Relaxed crystal structures

Li2BeSiSe4 (I-4), relaxed in r2SCAN:
{"group": "I-4", "cell": {"a": 5.798, "c": 10.02}, "sites": [["Li", "2a", 0, 0, 0], ["Li", "2c", 0, 0.5, 0.25], ["Be", "2b", 0, 0, 0.5], ["Si", "2d", 0, 0.5, 0.75], ["Se", "8g", 0.208, 0.2505, 0.6211]]}

Li2BeSiSe4 (Pc), relaxed in r2SCAN:
{"group": "Pn", "cell": {"a": 6.346, "b": 6.552, "c": 8.146, "beta": 90.11}, "sites": [["Li", "2a", 0, 0.8297, 0.622], ["Li", "2a", -0.0002, 0.3398, 0.881], ["Be", "2a", 0.0053, 0.8164, 0.1281], ["Si", "2a", 0.0053, 0.3188, 0.3763], ["Se", "2a", 0.3607, 0.8096, 0.1094], ["Se", "2a", 0.365, 0.2971, 0.3942], ["Se", "2a", 0.3986, 0.8548, 0.6475], ["Se", "2a", 0.4008, 0.3483, 0.8547]]}

Na2BeSiSe4 (I-4), relaxed in r2SCAN:
{"group": "I-4", "cell": {"a": 6.498, "c": 8.897}, "sites": [["Na", "2a", 0, 0, 0], ["Na", "2c", 0, 0.5, 0.25], ["Be", "2b", 0, 0, 0.5], ["Si", "2d", 0, 0.5, 0.75], ["Se", "8g", 0.1713, 0.253, 0.6172]]}

Na2BeSiSe4 (C2), relaxed in r2SCAN:
{"group": "I2", "cell": {"a": 6.504, "b": 8.853, "c": 6.493, "beta": 93.27}, "sites": [["Na", "2a", 0, 0.97, 0], ["Na", "2b", 0, 0.7263, 0.5], ["Be", "2a", 0, 0.5102, 0], ["Si", "2b", 0, 0.2605, 0.5], ["Se", "4c", 0.2584, 0.6315, 0.1724], ["Se", "4c", 0.8271, 0.3974, 0.2477]]}

NaAlSiSe4 (I-4), relaxed in r2SCAN:
{"group": "I-4", "cell": {"a": 6.401, "c": 8.986}, "sites": [["Na", "2c", 0, 0.5, 0.25], ["Al", "2b", 0, 0, 0.5], ["Si", "2d", 0, 0.5, 0.75], ["Se", "8g", 0.1985, 0.2793, 0.6095]]}

Li2MgSiSe4 (I-4), relaxed in r2SCAN:
{"group": "I-4", "cell": {"a": 5.907, "c": 10.903}, "sites": [["Li", "2a", 0, 0, 0], ["Li", "2c", 0, 0.5, 0.25], ["Mg", "2b", 0, 0, 0.5], ["Si", "2d", 0, 0.5, 0.75], ["Se", "8g", 0.2285, 0.2781, 0.6317]]}

Na2MgSiSe4 (C2), relaxed in r2SCAN:
{"group": "I2", "cell": {"a": 6.798, "b": 8.974, "c": 6.809, "beta": 96.91}, "sites": [["Na", "2a", 0, 0.965, 0], ["Na", "2b", 0, 0.7175, 0.5], ["Mg", "2a", 0, 0.5083, 0], ["Si", "2b", 0, 0.2739, 0.5], ["Se", "4c", 0.2913, 0.6535, 0.1872], ["Se", "4c", 0.8075, 0.4144, 0.2743]]}

Li2SiSe2S (Cmc21), relaxed in r2SCAN:
{"group": "Cmc2_1", "cell": {"a": 12.324, "b": 7.024, "c": 6.043}, "sites": [["Li", "8b", 0.1585, 0.3409, 0.975], ["Si", "4a", 0, 0.1549, 0.4864], ["S", "4a", 0, 0.1363, 0.8552], ["Se", "8b", 0.1523, 0.3022, 0.3937]]}

Na2BeSiSe4 (Pc), relaxed in r2SCAN:
{"group": "Pn", "cell": {"a": 6.28, "b": 6.277, "c": 9.516, "beta": 90.33}, "sites": [["Na", "2a", 0, 0.7706, 0.62], ["Na", "2a", 0.0094, 0.2781, 0.8774], ["Be", "2a", 0.0535, 0.8056, 0.1233], ["Si", "2a", 0.0564, 0.3099, 0.3725], ["Se", "2a", 0.4052, 0.7715, 0.0831], ["Se", "2a", 0.4131, 0.2601, 0.4101], ["Se", "2a", 0.4585, 0.8536, 0.668], ["Se", "2a", 0.4777, 0.3397, 0.831]]}

Na2BeSiSe4 (C2/c), relaxed in r2SCAN:
{"group": "C2/c", "cell": {"a": 10.543, "b": 10.273, "c": 13.926, "beta": 99.89}, "sites": [["Na", "8f", 0.7898, 0.0675, 0.3712], ["Na", "8f", 0.0787, 0.2698, 0.3946], ["Be", "8f", 0.1381, 0.9418, 0.3371], ["Si", "8f", 0.9022, 0.6927, 0.3478], ["Se", "8f", 0.0556, 0.8097, 0.4441], ["Se", "8f", 0.2999, 0.0569, 0.4385], ["Se", "4e", 0, 0.0689, 0.25], ["Se", "4e", 0, 0.5536, 0.25], ["Se", "8f", 0.2464, 0.8156, 0.2479]]}
